Relaxed crystal structures

GaHf2SbTe2 (P-4m2), relaxed in r2SCAN+rVV10:
{"group": "P-4m2", "cell": {"a": 3.958, "c": 8.586}, "sites": [["Hf", "2g", 0, 0.5, 0.2561], ["Ga", "1a", 0, 0, 0], ["Sb", "1b", 0.5, 0.5, 0], ["Te", "2g", 0, 0.5, 0.6205]]}

Hf2GeSiTe2 (P-4m2), relaxed in r2SCAN+rVV10:
{"group": "P-4m2", "cell": {"a": 3.683, "c": 9.949}, "sites": [["Hf", "2g", 0, 0.5, 0.2117], ["Si", "1a", 0, 0, 0], ["Ge", "1b", 0.5, 0.5, 0], ["Te", "2g", 0, 0.5, 0.6531]]}

Hf2SnGeTe2 (P-4m2), relaxed in r2SCAN+rVV10:
{"group": "P-4m2", "cell": {"a": 3.96, "c": 8.585}, "sites": [["Hf", "2g", 0, 0.5, 0.2551], ["Ge", "1a", 0, 0, 0], ["Sn", "1b", 0.5, 0.5, 0], ["Te", "2g", 0, 0.5, 0.6208]]}

AlHf2SbTe2 (P-4m2), relaxed in r2SCAN+rVV10:
{"group": "P-4m2", "cell": {"a": 3.949, "c": 8.654}, "sites": [["Hf", "2g", 0, 0.5, 0.2578], ["Al", "1a", 0, 0, 0], ["Sb", "1b", 0.5, 0.5, 0], ["Te", "2g", 0, 0.5, 0.6207]]}

InHf2SbTe2 (P-4m2), relaxed in r2SCAN+rVV10:
{"group": "P-4m2", "cell": {"a": 4.065, "c": 8.623}, "sites": [["Hf", "2g", 0, 0.5, 0.2638], ["In", "1a", 0, 0, 0], ["Sb", "1b", 0.5, 0.5, 0], ["Te", "2g", 0, 0.5, 0.6196]]}

GaHf2AsTe2 (P-4m2), relaxed in r2SCAN+rVV10:
{"group": "P-4m2", "cell": {"a": 3.874, "c": 8.468}, "sites": [["Hf", "2g", 0, 0.5, 0.2465], ["Ga", "1a", 0, 0, 0], ["As", "1b", 0.5, 0.5, 0], ["Te", "2g", 0, 0.5, 0.6225]]}

Hf2GaSbPo2 (P-4m2), relaxed in r2SCAN+rVV10:
{"group": "P-4m2", "cell": {"a": 4.02, "c": 8.844}, "sites": [["Hf", "2g", 0, 0.5, 0.2451], ["Ga", "1a", 0, 0, 0], ["Sb", "1b", 0.5, 0.5, 0], ["Po", "2g", 0, 0.5, 0.6235]]}

Hf2GaSbPo2 (P-4m2), relaxed in r2SCAN:
{"group": "P-4m2", "cell": {"a": 3.886, "c": 10.557}, "sites": [["Hf", "2g", 0, 0.5, 0.2088], ["Ga", "1a", 0, 0, 0], ["Sb", "1b", 0.5, 0.5, 0], ["Po", "2g", 0, 0.5, 0.6599]]}

GaHf2GeTe2 (P-4m2), relaxed in r2SCAN+rVV10:
{"group": "P-4m2", "cell": {"a": 3.834, "c": 8.576}, "sites": [["Hf", "2g", 0, 0.5, 0.2504], ["Ga", "1a", 0, 0, 0], ["Ge", "1b", 0.5, 0.5, 0], ["Te", "2g", 0, 0.5, 0.6212]]}
